Relaxed structures from a DFT study of one Ar atom in amorphous Ta2O5

They can include metastable forms, forms that only their symmetry keeps from distorting, and reference structures, such as a clean host or a free molecule. Many lattices were held, and may come from another functional. Learned potentials proposed many of the starting structures, and made any amorphous part.

A cell of the film (75 O and 30 Ta atoms), relaxed in r2SCAN+rVV10:
105
Lattice="11.1904 -0.1699 0.1447 -0.1699 11.0845 -0.0022 0.1446 -0.0031 11.2043" pbc="T T T"
O 7.993 1.131 0.295
O 1.657 4.67 0.545
Ta 5.529 8.948 0.551
O 9.152 8.605 0.848
Ta 0.659 6.263 0.852
O 2.695 7.301 1.054
O 5.721 1.482 1.224
O 0.441 8.214 1.316
O 4.016 9.98 1.26
O 6.816 10.169 1.302
Ta 2.302 9.151 1.484
O 3.514 2.642 1.584
O 10.165 5.567 1.596
Ta 4.506 6.123 1.574
O 0.813 10.47 2.006
O 9.101 10.783 1.973
O 5.178 7.853 2.115
O 5.895 5.179 2.35
Ta 10.26 9.181 2.294
Ta 7.614 0.87 2.383
O 7.495 2.811 2.522
Ta 4.544 1.668 2.868
O 3.335 5.508 2.931
O 0.891 6.158 2.882
O 0.484 1.548 3.14
O 6.101 0.504 3.446
O 10.144 3.545 3.376
O 9.712 7.676 3.409
O 2.354 9.249 3.44
Ta 10.178 5.456 3.548
O 8.238 5.354 3.596
O 3.094 0.794 3.696
Ta 6.826 4.139 3.714
Ta 1.355 0.012 3.906
O 8.789 1.061 3.945
O 5.065 3.075 3.885
O 10.628 9.765 4.24
Ta 2.196 5.786 4.431
Ta 10.292 2.017 4.462
O 4.602 9.614 4.814
O 0.372 4.98 4.875
O 7.871 9.237 5.021
O 7.579 3.107 5.205
O 3.861 6.846 5.193
O 1.511 7.434 5.156
Ta 2.997 8.692 5.34
O 0.534 1.074 5.447
O 9.82 6.306 5.385
Ta 9.447 8.262 5.383
O 2.717 4.314 5.491
O 6.125 5.086 5.582
O 1.739 10.233 5.742
Ta 6.169 9.856 5.896
O 7.182 0.471 6.137
O 10.099 2.993 6.072
O 5.916 7.957 6.224
Ta 10.469 4.803 6.7
Ta 5.202 6.306 6.718
O 10.662 8.884 6.728
O 9.714 0.125 6.867
Ta 0.164 10.858 6.925
Ta 7.178 3.603 6.958
O 8.454 7.595 6.997
O 3.323 8.653 7.229
O 4.795 10.825 7.157
O 3.097 2.163 7.34
O 5.628 2.493 7.251
O 8.695 4.798 7.34
Ta 2.579 3.981 7.424
O 0.733 4.131 7.53
O 3.602 5.646 7.515
O 11.135 6.371 7.72
Ta 8.113 0.458 7.833
O 7.101 9.666 7.765
O 8.137 2.353 8.058
O 6.048 4.837 8.087
Ta 4.571 1.216 8.187
O 0.571 0.987 8.387
O 5.902 7.124 8.546
O 0.935 9.667 8.531
Ta 7.76 7.993 8.673
Ta 0.134 7.784 8.886
O 3.106 0.093 9.034
Ta 3.063 9.183 9.048
O 6.393 0.792 9.208
O 2.811 3.963 9.319
O 9.587 8.386 9.298
O 2.076 7.636 9.387
O 8.761 10.935 9.419
O 7.921 6.294 9.789
Ta 6.237 5.574 9.899
Ta 1.219 0.303 10.056
O 4.6 2.221 10.134
O 4.602 9.083 10.082
O 7.244 9.037 10.388
O 6.902 3.796 10.482
O 11.186 6.468 10.514
Ta 6.495 1.992 10.714
O 1.827 1.86 10.881
O 2.04 9.848 10.88
O 10.658 10.705 11.017
Ta 3.059 3.375 11.094
O 4.53 4.881 11.212
O 5.727 6.985 11.166
Ta 8.679 10.227 11.195
